Relaxed structures from a DFT study of an adlayer of hfac on Ir(211)

They can include metastable forms and reference structures, such as a clean host or a free molecule. Learned potentials proposed many of the starting structures, and made any amorphous part.

A slab (C35F42H7Ir120O14), relaxed in rev-vdW-DF2 with the first 60 atoms held:
218
Lattice="13.643 0 0 -2.7286 13.3674 0 0 0 30" pbc="T T F"
Ir 6.822 0 6
Ir -0.273 1.337 6
Ir 6.276 2.674 6
Ir -0.819 4.01 6
Ir 5.73 5.347 6
Ir -1.364 6.684 6
Ir 5.184 8.02 6
Ir -1.91 9.357 6
Ir 4.639 10.694 6
Ir -2.456 12.031 6
Ir 2.183 0.446 6.788
Ir 8.732 1.782 6.788
Ir 1.637 3.119 6.788
Ir 8.186 4.456 6.788
Ir 1.091 5.792 6.788
Ir 7.64 7.129 6.788
Ir 0.546 8.466 6.788
Ir 7.094 9.803 6.788
Ir 0 11.139 6.788
Ir 6.549 12.476 6.788
Ir 11.187 0.891 7.575
Ir 4.093 2.228 7.575
Ir 10.642 3.565 7.575
Ir 3.547 4.901 7.575
Ir 10.096 6.238 7.575
Ir 3.002 7.575 7.575
Ir 9.55 8.912 7.575
Ir 2.456 10.248 7.575
Ir 9.004 11.585 7.575
Ir 1.91 12.922 7.575
Ir 0 0 8.363
Ir 6.549 1.337 8.363
Ir -0.546 2.674 8.363
Ir 6.003 4.01 8.363
Ir -1.091 5.347 8.363
Ir 5.457 6.684 8.363
Ir -1.637 8.02 8.363
Ir 4.912 9.357 8.363
Ir -2.183 10.694 8.363
Ir 4.366 12.031 8.363
Ir 9.004 0.446 9.151
Ir 1.91 1.782 9.151
Ir 8.459 3.119 9.151
Ir 1.364 4.456 9.151
Ir 7.913 5.792 9.151
Ir 0.819 7.129 9.151
Ir 7.367 8.466 9.151
Ir 0.273 9.803 9.151
Ir 6.822 11.139 9.151
Ir -0.273 12.476 9.151
Ir 4.366 0.891 9.938
Ir 10.914 2.228 9.938
Ir 3.82 3.565 9.938
Ir 10.369 4.901 9.938
Ir 3.274 6.238 9.938
Ir 9.823 7.575 9.938
Ir 2.729 8.912 9.938
Ir 9.277 10.248 9.938
Ir 2.183 11.585 9.938
Ir 8.732 12.922 9.938
Ir 13.35 1.345 10.726
Ir 6.243 2.676 10.71
Ir 12.797 3.996 10.733
Ir 5.707 5.346 10.721
Ir 12.255 6.679 10.712
Ir 5.166 8.02 10.708
Ir 11.711 9.357 10.711
Ir 4.614 10.684 10.713
Ir 11.175 12.03 10.704
Ir 4.063 13.358 10.701
Ir 8.694 1.776 11.443
Ir 8.163 4.461 11.445
Ir 2.15 0.469 11.504
Ir 1.617 3.126 11.475
Ir 1.052 5.783 11.479
Ir 7.614 7.138 11.475
Ir 0.512 8.468 11.484
Ir 7.071 9.805 11.498
Ir -0.028 11.124 11.475
Ir 6.517 12.448 11.477
Ir 11.197 0.897 12.241
Ir 4.117 2.23 12.307
Ir 10.647 3.584 12.318
Ir 3.535 4.921 12.337
Ir 10.104 6.228 12.302
Ir 3.004 7.575 12.28
Ir 9.554 8.921 12.263
Ir 2.42 10.249 12.279
Ir 9.015 11.608 12.263
Ir 1.915 12.91 12.312
Ir 6.555 1.347 13.1
Ir 5.974 4.015 13.117
Ir 12.546 5.343 13.115
Ir 5.481 6.689 13.117
Ir 11.986 8.007 13.098
Ir 4.921 9.348 13.085
Ir 11.446 10.703 13.11
Ir 4.36 12.034 13.083
Ir -2.706 13.366 13.115
Ir -0.497 2.658 13.286
Ir 8.939 0.435 13.739
Ir 8.415 3.117 13.75
Ir 7.874 5.753 13.743
Ir 2.008 1.757 13.813
Ir 0.794 7.115 13.767
Ir 6.78 11.149 13.822
Ir -0.281 12.46 13.768
Ir 1.355 4.494 13.879
Ir 7.35 8.462 13.898
Ir 0.194 9.762 13.873
Ir 10.711 2.183 14.496
Ir 9.792 7.559 14.49
Ir 2.695 8.921 14.502
Ir 9.244 10.286 14.535
Ir 2.147 11.546 14.525
Ir 8.677 12.905 14.484
Ir 4.428 0.831 14.587
Ir 3.846 3.565 14.641
Ir 10.27 4.851 14.619
Ir 3.262 6.322 14.568
C -0.287 2.728 15.498
H 12.476 3.379 15.68
C 0.972 3.515 15.729
O 2.101 2.681 15.803
O -0.484 10.006 15.838
O 6.404 11.216 15.906
O 11.808 1.068 15.994
C 7.766 8.421 16.036
H 3.768 9.377 15.956
C 13.045 1.457 16.107
O 5.045 3.845 16.24
O 8.784 7.512 16.159
F 7.086 1.648 16.315
F 12.015 7.307 16.287
C 8.312 9.837 16.394
F 4.318 12.836 16.409
O 3.454 6.782 16.544
F 6.151 6.751 16.542
F 0.528 7.536 16.494
O 2.119 11.294 16.537
O 4.5 0.869 16.572
O 10.312 5.181 16.609
C 2.868 9.063 16.668
C 7.25 10.777 16.72
F 10.613 12.626 16.897
F 1.489 0.489 16.956
C 0.771 4.308 17.029
F 7.357 4.457 16.962
F -0.38 5.019 16.963
C -0.678 7.912 17.046
C 6.657 7.922 16.958
F 5.626 8.821 17.025
C -0.838 9.424 16.962
C 0.157 0.527 17.082
C 6.818 0.594 17.145
F 9.601 2.534 17.13
H 9.056 9.723 17.201
C 2.317 10.253 17.238
F 1.766 5.153 17.315
C 3.204 7.791 17.263
C 5.104 3.888 17.55
C 5.351 0.667 17.564
H -1.474 11.243 17.662
C 10.133 4.767 17.831
H 3.15 3.342 17.863
F 11.567 2.904 18.021
C 6.551 4.166 18.012
C -1.356 10.205 17.968
F 7.704 0.608 18.126
C 10.253 3.254 18.083
F 0.653 3.443 18.062
F 7.103 7.773 18.218
C 7.065 11.3 18.169
F 7.588 12.549 18.234
F -0.148 0.891 18.336
F -0.711 7.397 18.263
O 10.126 7.841 18.306
C 4.053 3.643 18.393
F 5.764 11.352 18.488
F 7.073 3.071 18.608
C 1.928 10.5 18.712
C 4.847 0.611 18.836
F 4.45 6.575 18.841
C 3.479 7.497 18.763
F 0.982 11.451 18.778
H 3.759 0.701 18.866
F 6.637 5.176 18.89
C 9.935 5.529 18.957
C 9.855 6.968 19.116
F 7.691 10.519 19.054
F 9.792 2.855 19.272
F 1.444 9.396 19.299
F 2.387 7.009 19.372
F 3.916 8.586 19.413
C -1.624 9.968 19.385
F 3.003 10.945 19.391
F 10.192 11.531 19.521
C 3.728 3.86 19.812
H 9.789 4.962 19.875
F -1.446 12.322 19.908
C 5.485 0.394 20.138
O 2.549 3.908 20.13
O -1.4 9.002 20.087
C -2.246 11.231 20.079
O 6.656 0.225 20.41
C 9.361 7.389 20.541
F 9.227 8.717 20.638
F 8.155 6.822 20.808
F 5.829 3.234 20.854
C 4.741 4.031 20.998
F 3.347 1.046 21.112
F 5.164 5.309 21.111
C 4.459 0.296 21.326
F 11.224 11.04 21.382
F 10.231 6.965 21.484
F 1.331 12.374 21.468
F 4.141 3.698 22.145
F 5.02 0.69 22.471

A slab (C35F42H7Ir120O14), relaxed in rev-vdW-DF2 with the first 60 atoms held:
218
Lattice="13.643 0 0 -2.7286 13.3674 0 0 0 30" pbc="T T F"
Ir 6.822 0 6
Ir -0.273 1.337 6
Ir 6.276 2.674 6
Ir -0.819 4.01 6
Ir 5.73 5.347 6
Ir -1.364 6.684 6
Ir 5.184 8.02 6
Ir -1.91 9.357 6
Ir 4.639 10.694 6
Ir -2.456 12.031 6
Ir 2.183 0.446 6.788
Ir 8.732 1.782 6.788
Ir 1.637 3.119 6.788
Ir 8.186 4.456 6.788
Ir 1.091 5.792 6.788
Ir 7.64 7.129 6.788
Ir 0.546 8.466 6.788
Ir 7.094 9.803 6.788
Ir 0 11.139 6.788
Ir 6.549 12.476 6.788
Ir 11.187 0.891 7.575
Ir 4.093 2.228 7.575
Ir 10.642 3.565 7.575
Ir 3.547 4.901 7.575
Ir 10.096 6.238 7.575
Ir 3.002 7.575 7.575
Ir 9.55 8.912 7.575
Ir 2.456 10.248 7.575
Ir 9.004 11.585 7.575
Ir 1.91 12.922 7.575
Ir 0 0 8.363
Ir 6.549 1.337 8.363
Ir -0.546 2.674 8.363
Ir 6.003 4.01 8.363
Ir -1.091 5.347 8.363
Ir 5.457 6.684 8.363
Ir -1.637 8.02 8.363
Ir 4.912 9.357 8.363
Ir -2.183 10.694 8.363
Ir 4.366 12.031 8.363
Ir 9.004 0.446 9.151
Ir 1.91 1.782 9.151
Ir 8.459 3.119 9.151
Ir 1.364 4.456 9.151
Ir 7.913 5.792 9.151
Ir 0.819 7.129 9.151
Ir 7.367 8.466 9.151
Ir 0.273 9.803 9.151
Ir 6.822 11.139 9.151
Ir -0.273 12.476 9.151
Ir 4.366 0.891 9.938
Ir 10.914 2.228 9.938
Ir 3.82 3.565 9.938
Ir 10.369 4.901 9.938
Ir 3.274 6.238 9.938
Ir 9.823 7.575 9.938
Ir 2.729 8.912 9.938
Ir 9.277 10.248 9.938
Ir 2.183 11.585 9.938
Ir 8.732 12.922 9.938
Ir 13.349 1.345 10.726
Ir 6.243 2.676 10.71
Ir 12.797 3.996 10.734
Ir 5.707 5.345 10.721
Ir 12.255 6.679 10.712
Ir 5.166 8.019 10.708
Ir 11.711 9.357 10.711
Ir 4.614 10.684 10.713
Ir 11.175 12.03 10.704
Ir 4.063 13.358 10.701
Ir 8.694 1.776 11.444
Ir 8.163 4.461 11.445
Ir 2.15 0.469 11.504
Ir 1.617 3.126 11.475
Ir 1.052 5.783 11.479
Ir 7.614 7.138 11.475
Ir 0.512 8.467 11.484
Ir 7.071 9.805 11.498
Ir -0.028 11.124 11.475
Ir 6.517 12.448 11.477
Ir 11.197 0.897 12.241
Ir 4.116 2.229 12.307
Ir 10.647 3.583 12.318
Ir 3.535 4.92 12.337
Ir 10.104 6.228 12.302
Ir 3.004 7.575 12.28
Ir 9.554 8.92 12.263
Ir 2.419 10.249 12.279
Ir 9.015 11.608 12.264
Ir 1.915 12.91 12.311
Ir 6.554 1.346 13.1
Ir 5.974 4.015 13.117
Ir 12.546 5.342 13.115
Ir 5.481 6.689 13.117
Ir 11.986 8.007 13.098
Ir 4.921 9.348 13.085
Ir 11.446 10.703 13.11
Ir 4.36 12.034 13.083
Ir -2.706 13.366 13.114
Ir -0.497 2.658 13.286
Ir 8.938 0.435 13.739
Ir 7.874 5.753 13.743
Ir 2.007 1.756 13.813
Ir 8.415 3.117 13.75
Ir 0.794 7.115 13.767
Ir 6.78 11.148 13.822
Ir -0.281 12.46 13.768
Ir 1.355 4.494 13.879
Ir 7.35 8.461 13.898
Ir 0.194 9.761 13.873
Ir 10.711 2.182 14.496
Ir 9.792 7.559 14.49
Ir 2.695 8.92 14.502
Ir 9.243 10.285 14.535
Ir 2.146 11.546 14.525
Ir 8.677 12.905 14.484
Ir 4.428 0.83 14.587
Ir 3.846 3.565 14.641
Ir 10.27 4.85 14.619
Ir 3.262 6.321 14.568
C -0.287 2.728 15.498
H 12.476 3.379 15.68
C 0.972 3.516 15.729
O 2.101 2.683 15.803
O -0.484 10.003 15.839
O 6.402 11.214 15.906
O 11.81 1.067 15.994
C 7.766 8.42 16.037
H 3.767 9.376 15.957
C 13.045 1.458 16.109
O 5.044 3.841 16.241
O 8.786 7.512 16.159
F 7.085 1.647 16.316
F 12.014 7.304 16.288
C 8.311 9.837 16.394
F 4.317 12.835 16.41
F 6.152 6.749 16.54
O 3.454 6.78 16.544
F 0.526 7.532 16.493
O 2.117 11.293 16.538
O 4.498 0.869 16.571
O 10.309 5.18 16.609
C 2.867 9.061 16.668
C 7.248 10.776 16.72
F 10.626 12.625 16.887
F 1.49 0.503 16.972
C 0.77 4.306 17.031
F 7.356 4.456 16.963
F -0.382 5.016 16.967
C -0.679 7.909 17.046
C 6.657 7.92 16.958
F 5.626 8.818 17.027
C -0.838 9.421 16.962
C 0.157 0.529 17.085
C 6.816 0.593 17.145
F 9.601 2.532 17.128
H 9.055 9.724 17.201
C 2.316 10.251 17.238
F 1.764 5.152 17.318
C 3.203 7.789 17.263
C 5.349 0.666 17.564
C 5.103 3.886 17.551
H -1.476 11.239 17.662
C 10.131 4.764 17.831
H 3.148 3.341 17.864
F 11.566 2.903 18.021
C 6.55 4.164 18.013
C -1.356 10.201 17.968
F 7.701 0.607 18.127
C 10.252 3.251 18.082
F 0.654 3.439 18.062
F 7.105 7.769 18.218
C 7.06 11.296 18.17
F 7.587 12.543 18.238
F -0.164 0.883 18.338
F -0.711 7.395 18.263
O 10.127 7.838 18.308
C 4.051 3.641 18.394
F 5.758 11.351 18.486
F 7.072 3.07 18.609
C 1.926 10.498 18.712
C 4.844 0.61 18.835
F 4.451 6.574 18.841
C 3.479 7.496 18.764
F 0.98 11.448 18.778
H 3.755 0.7 18.865
F 6.636 5.174 18.891
C 9.935 5.526 18.957
C 9.855 6.965 19.117
F 7.681 10.511 19.055
F 9.791 2.851 19.271
F 1.442 9.394 19.299
F 2.388 7.008 19.373
F 3.916 8.586 19.413
C -1.625 9.964 19.385
F 3 10.943 19.392
F 10.185 11.523 19.508
C 3.726 3.862 19.813
H 9.789 4.958 19.875
F -1.457 12.316 19.913
C 5.48 0.391 20.138
O 2.548 3.916 20.13
O -1.396 9 20.088
C -2.256 11.224 20.075
O 6.651 0.221 20.41
C 9.36 7.385 20.541
F 9.225 8.713 20.638
F 8.154 6.817 20.809
F 5.827 3.232 20.855
C 4.74 4.03 20.999
F 3.344 1.05 21.111
F 5.165 5.308 21.113
C 4.454 0.296 21.325
F 11.203 11.031 21.377
F 10.23 6.963 21.485
F 1.322 12.375 21.465
F 4.139 3.698 22.146
F 5.016 0.687 22.47

A slab (C35F42H7Ir120O14), relaxed in rev-vdW-DF2 with the first 60 atoms held:
218
Lattice="13.643 0 0 -2.7286 13.3674 0 0 0 30" pbc="T T F"
Ir 6.822 0 6
Ir -0.273 1.337 6
Ir 6.276 2.674 6
Ir -0.819 4.01 6
Ir 5.73 5.347 6
Ir -1.364 6.684 6
Ir 5.184 8.02 6
Ir -1.91 9.357 6
Ir 4.639 10.694 6
Ir -2.456 12.031 6
Ir 2.183 0.446 6.788
Ir 8.732 1.782 6.788
Ir 1.637 3.119 6.788
Ir 8.186 4.456 6.788
Ir 1.091 5.792 6.788
Ir 7.64 7.129 6.788
Ir 0.546 8.466 6.788
Ir 7.094 9.803 6.788
Ir 0 11.139 6.788
Ir 6.549 12.476 6.788
Ir 11.187 0.891 7.575
Ir 4.093 2.228 7.575
Ir 10.642 3.565 7.575
Ir 3.547 4.901 7.575
Ir 10.096 6.238 7.575
Ir 3.002 7.575 7.575
Ir 9.55 8.912 7.575
Ir 2.456 10.248 7.575
Ir 9.004 11.585 7.575
Ir 1.91 12.922 7.575
Ir 0 0 8.363
Ir 6.549 1.337 8.363
Ir -0.546 2.674 8.363
Ir 6.003 4.01 8.363
Ir -1.091 5.347 8.363
Ir 5.457 6.684 8.363
Ir -1.637 8.02 8.363
Ir 4.912 9.357 8.363
Ir -2.183 10.694 8.363
Ir 4.366 12.031 8.363
Ir 9.004 0.446 9.151
Ir 1.91 1.782 9.151
Ir 8.459 3.119 9.151
Ir 1.364 4.456 9.151
Ir 7.913 5.792 9.151
Ir 0.819 7.129 9.151
Ir 7.367 8.466 9.151
Ir 0.273 9.803 9.151
Ir 6.822 11.139 9.151
Ir -0.273 12.476 9.151
Ir 4.366 0.891 9.938
Ir 10.914 2.228 9.938
Ir 3.82 3.565 9.938
Ir 10.369 4.901 9.938
Ir 3.274 6.238 9.938
Ir 9.823 7.575 9.938
Ir 2.729 8.912 9.938
Ir 9.277 10.248 9.938
Ir 2.183 11.585 9.938
Ir 8.732 12.922 9.938
Ir 13.347 1.346 10.713
Ir 6.245 2.678 10.711
Ir 12.802 3.99 10.741
Ir 5.702 5.346 10.726
Ir 12.256 6.668 10.715
Ir 5.161 8.016 10.715
Ir 11.715 9.345 10.694
Ir 4.614 10.685 10.711
Ir 11.164 12.034 10.691
Ir 4.062 13.361 10.701
Ir 8.692 1.78 11.448
Ir -0.024 11.132 11.441
Ir 2.155 0.469 11.491
Ir 1.613 3.119 11.479
Ir 8.156 4.472 11.458
Ir 1.042 5.779 11.515
Ir 7.612 7.142 11.476
Ir 0.53 8.443 11.45
Ir 7.068 9.81 11.492
Ir 6.52 12.45 11.472
Ir 11.198 0.909 12.25
Ir 4.119 2.232 12.31
Ir 10.637 3.596 12.293
Ir 3.513 4.92 12.349
Ir 10.112 6.252 12.326
Ir 2.975 7.558 12.303
Ir 9.562 8.923 12.279
Ir 2.461 10.253 12.266
Ir 9.007 11.596 12.28
Ir 1.923 12.911 12.309
Ir -2.164 10.703 13.041
Ir 6.559 1.346 13.104
Ir 5.973 4.018 13.122
Ir 12.535 5.307 13.111
Ir 5.479 6.684 13.12
Ir -1.633 8.027 13.065
Ir 4.922 9.349 13.086
Ir 4.358 12.036 13.082
Ir -2.698 13.339 13.066
Ir -0.51 2.578 13.359
Ir 8.945 0.437 13.745
Ir 0.232 9.801 13.737
Ir 2.016 1.722 13.806
Ir 8.396 3.132 13.751
Ir 7.901 5.784 13.757
Ir 6.801 11.167 13.813
Ir -0.276 12.438 13.758
Ir 1.323 4.416 13.883
Ir 0.729 7.132 13.85
Ir 7.375 8.458 13.853
Ir 10.698 2.208 14.472
Ir 2.647 8.919 14.508
Ir 2.129 11.53 14.535
Ir 8.685 12.994 14.494
Ir 4.439 0.826 14.583
Ir 3.832 3.547 14.636
Ir 10.27 4.85 14.625
Ir 3.245 6.311 14.573
Ir 9.931 7.578 14.588
Ir 9.213 10.286 14.605
C -0.271 2.407 15.548
C 0.928 3.331 15.719
O 2.1 2.573 15.799
H 12.426 2.941 15.826
O -0.097 7.178 15.926
H 3.717 9.312 15.913
O 10.767 10.581 15.907
O 6.381 11.226 15.897
C 7.675 8.342 15.97
O 12.376 0.287 16.119
O 8.655 7.403 16.149
C 11.349 8.238 16.25
C 13.274 1.146 16.338
O 4.938 3.945 16.264
F 7.058 1.641 16.388
C 8.198 9.73 16.409
C 11.52 9.693 16.363
F 4.297 12.833 16.435
F 6.069 6.678 16.479
O 4.465 0.856 16.569
O 3.394 6.748 16.555
C -1.054 7.494 16.633
O 2.201 11.291 16.569
F -0.519 4.816 16.716
O 10.202 5.131 16.668
C 2.827 9.024 16.678
C 7.251 10.778 16.691
F -0.648 11.533 16.718
C 6.532 7.88 16.847
F 5.503 8.775 16.808
F 9.557 2.362 16.92
C 0.698 4.243 16.907
F 7.25 4.344 17.014
F 1.627 5.194 17.043
H 10.582 7.967 17.038
C 6.769 0.572 17.187
H 8.902 9.594 17.24
C -1.051 10.366 17.244
C 3.181 7.764 17.278
F 0.04 9.557 17.321
C 2.4 10.248 17.268
C 5.296 0.652 17.578
C 4.978 3.888 17.573
C 0.318 0.75 17.708
F 1.642 0.948 17.723
H 3.033 3.288 17.811
C 9.89 4.586 17.806
F 11.46 2.838 17.872
C 10.121 3.072 17.945
F 7.423 12.796 17.93
F 11.004 12.808 17.917
F 0.646 3.593 18.086
C 6.425 4.108 18.062
F 6.917 7.819 18.139
C 7.247 11.465 18.082
F 7.62 0.554 18.201
C -0.879 7.155 18.184
C 3.912 3.591 18.378
F 0.423 7.018 18.453
F -1.519 10.59 18.472
F 12.134 6.037 18.568
O 9.71 7.59 18.566
F -0.244 1.397 18.738
F 6.889 3.007 18.695
F 4.605 6.597 18.716
F 6.063 11.249 18.683
H 3.678 0.629 18.845
C 4.767 0.583 18.838
C 3.635 7.513 18.75
C 2.117 10.515 18.767
F 6.548 5.131 18.921
F 8.226 11.001 18.876
F 1.117 11.407 18.896
C 9.5 5.219 18.966
F -1.359 8.149 18.953
F 9.68 2.539 19.084
C 9.38 6.621 19.25
F 4.158 8.628 19.296
F 3.221 11.041 19.332
F 1.744 9.416 19.437
F 2.663 7.04 19.543
C 3.626 3.448 19.808
H 9.263 4.561 19.799
O 2.591 2.879 20.134
C 5.371 0.392 20.157
O 6.531 0.488 20.505
C 8.863 6.962 20.685
F 8.243 8.152 20.701
F 4.681 5.319 20.947
F 0.328 13.351 20.901
F 5.726 3.395 21.008
C 4.504 3.98 21
F 8.015 6.034 21.178
C 1.625 13.357 21.292
F 9.935 7.028 21.515
F 1.925 12.108 21.724
F 3.903 3.697 22.158
F 4.473 0.829 22.332

A slab (C35F42H7Ir120O14), relaxed in rev-vdW-DF2 with the first 60 atoms held:
218
Lattice="13.643 0 0 -2.7286 13.3674 0 0 0 30" pbc="T T F"
Ir 6.822 0 6
Ir -0.273 1.337 6
Ir 6.276 2.674 6
Ir -0.819 4.01 6
Ir 5.73 5.347 6
Ir -1.364 6.684 6
Ir 5.184 8.02 6
Ir -1.91 9.357 6
Ir 4.639 10.694 6
Ir -2.456 12.031 6
Ir 2.183 0.446 6.788
Ir 8.732 1.782 6.788
Ir 1.637 3.119 6.788
Ir 8.186 4.456 6.788
Ir 1.091 5.792 6.788
Ir 7.64 7.129 6.788
Ir 0.546 8.466 6.788
Ir 7.094 9.803 6.788
Ir 0 11.139 6.788
Ir 6.549 12.476 6.788
Ir 11.187 0.891 7.575
Ir 4.093 2.228 7.575
Ir 10.642 3.565 7.575
Ir 3.547 4.901 7.575
Ir 10.096 6.238 7.575
Ir 3.002 7.575 7.575
Ir 9.55 8.912 7.575
Ir 2.456 10.248 7.575
Ir 9.004 11.585 7.575
Ir 1.91 12.922 7.575
Ir 0 0 8.363
Ir 6.549 1.337 8.363
Ir -0.546 2.674 8.363
Ir 6.003 4.01 8.363
Ir -1.091 5.347 8.363
Ir 5.457 6.684 8.363
Ir -1.637 8.02 8.363
Ir 4.912 9.357 8.363
Ir -2.183 10.694 8.363
Ir 4.366 12.031 8.363
Ir 9.004 0.446 9.151
Ir 1.91 1.782 9.151
Ir 8.459 3.119 9.151
Ir 1.364 4.456 9.151
Ir 7.913 5.792 9.151
Ir 0.819 7.129 9.151
Ir 7.367 8.466 9.151
Ir 0.273 9.803 9.151
Ir 6.822 11.139 9.151
Ir -0.273 12.476 9.151
Ir 4.366 0.891 9.938
Ir 10.914 2.228 9.938
Ir 3.82 3.565 9.938
Ir 10.369 4.901 9.938
Ir 3.274 6.238 9.938
Ir 9.823 7.575 9.938
Ir 2.729 8.912 9.938
Ir 9.277 10.248 9.938
Ir 2.183 11.585 9.938
Ir 8.732 12.922 9.938
Ir 13.35 1.345 10.724
Ir 6.242 2.676 10.711
Ir 12.795 3.998 10.735
Ir 5.709 5.345 10.719
Ir 12.252 6.681 10.714
Ir 5.167 8.018 10.707
Ir 11.71 9.356 10.714
Ir 4.616 10.683 10.709
Ir 11.174 12.029 10.703
Ir 4.064 13.359 10.698
Ir 8.694 1.775 11.442
Ir 8.161 4.459 11.447
Ir 2.151 0.472 11.504
Ir 1.616 3.129 11.471
Ir 1.05 5.786 11.473
Ir 7.616 7.136 11.477
Ir 0.511 8.471 11.485
Ir 7.073 9.801 11.497
Ir -0.029 11.121 11.477
Ir 6.518 12.445 11.474
Ir 11.199 0.894 12.24
Ir 4.114 2.233 12.313
Ir 10.645 3.582 12.317
Ir 3.538 4.923 12.331
Ir 10.104 6.222 12.316
Ir 3.002 7.574 12.277
Ir 9.556 8.917 12.27
Ir 2.433 10.253 12.27
Ir 9.013 11.602 12.265
Ir 1.916 12.914 12.308
Ir 0.021 0 13.101
Ir 6.553 1.344 13.099
Ir 5.97 4.013 13.12
Ir 12.542 5.35 13.114
Ir 5.481 6.686 13.117
Ir 11.987 8.008 13.116
Ir 4.921 9.344 13.083
Ir 11.445 10.705 13.116
Ir 4.363 12.032 13.079
Ir -0.501 2.669 13.27
Ir 8.937 0.429 13.735
Ir 8.413 3.107 13.75
Ir 7.875 5.749 13.748
Ir 1.995 1.775 13.812
Ir 0.789 7.125 13.77
Ir 0.198 9.781 13.849
Ir 6.778 11.144 13.818
Ir -0.279 12.466 13.761
Ir 1.358 4.499 13.855
Ir 7.35 8.458 13.897
Ir 10.707 2.162 14.488
Ir 9.794 7.549 14.504
Ir 2.68 8.916 14.495
Ir 9.237 10.288 14.549
Ir 2.176 11.555 14.517
Ir 8.695 12.894 14.488
Ir 4.408 0.838 14.585
Ir 3.834 3.57 14.647
Ir 10.252 4.83 14.645
Ir 3.255 6.323 14.563
C -0.323 2.793 15.489
H 12.42 3.423 15.652
C 0.926 3.586 15.725
O -0.218 10.101 15.845
O 2.037 2.743 15.857
O 6.368 11.205 15.888
O 11.881 1.033 15.953
C 7.755 8.411 16.041
H 3.76 9.358 15.952
C 13.067 1.526 16.115
O 8.78 7.511 16.164
F 7.008 1.725 16.342
O 5.01 3.886 16.251
C 8.277 9.832 16.398
F 4.304 12.913 16.353
F 1.343 0.12 16.461
F 6.151 6.723 16.522
O 3.466 6.782 16.536
F 11.814 7.514 16.477
O 2.19 11.31 16.535
O 4.44 0.854 16.576
F -0.411 5.321 16.583
O 10.249 4.948 16.68
C 2.854 9.054 16.655
C 7.198 10.758 16.714
C -0.999 9.737 16.84
C 0.643 4.528 16.914
F 0.288 7.784 16.933
C 6.64 7.898 16.948
F 9.643 2.213 16.984
F 7.3 4.427 17.049
F 5.6 8.792 16.992
C 6.77 0.633 17.131
C 0.289 0.71 17.091
F 1.679 5.308 17.239
C -0.963 8.257 17.206
H 9.019 9.735 17.215
C 2.327 10.254 17.225
C 3.189 7.787 17.253
H -1.2 11.697 17.418
C 5.304 0.664 17.56
C 5.022 3.903 17.564
F 10.435 13.098 17.616
C -1.525 10.689 17.655
H 3.049 3.389 17.767
C 10.044 4.415 17.856
C 10.202 2.896 18.025
F 0.279 3.865 18.026
F 7.653 0.629 18.114
F 0.783 1.433 18.095
F 11.528 2.59 18.055
C 6.461 4.152 18.075
F 7.06 7.755 18.213
C 6.971 11.269 18.163
F 7.529 12.504 18.253
C 3.928 3.662 18.352
O 9.86 7.357 18.443
F 5.658 11.362 18.426
F -1.192 8.029 18.504
F 6.946 3.051 18.692
C 1.877 10.484 18.685
F 0.929 11.435 18.717
C 4.817 0.597 18.837
F 4.445 6.6 18.838
C 3.458 7.502 18.754
C 11.263 10.561 18.834
H 3.728 0.682 18.882
O 10.215 9.947 18.876
C 9.781 5.059 19.04
F 6.54 5.164 18.955
F 9.664 2.403 19.143
F 7.533 10.474 19.072
F 1.359 9.374 19.236
C 9.641 6.477 19.253
F 2.374 6.997 19.365
F 3.871 8.603 19.402
F 2.914 10.921 19.422
C 3.538 3.786 19.761
F -1.359 12.528 19.799
H 9.636 4.423 19.91
O 2.35 3.707 20.039
C 5.47 0.386 20.133
C -1.941 11.341 20.113
O 6.646 0.229 20.397
C 9.209 6.89 20.7
F 8.6 8.081 20.704
F -1.038 10.596 20.792
F 5.608 3.229 20.892
F 10.661 11.586 20.912
C 4.498 4.006 20.983
F 3.334 1.006 21.136
F 4.896 5.293 21.087
C 4.461 0.275 21.333
F 8.374 5.982 21.261
F 10.318 6.97 21.48
F 1.355 12.346 21.48
F 3.866 3.685 22.116
F 5.03 0.677 22.471
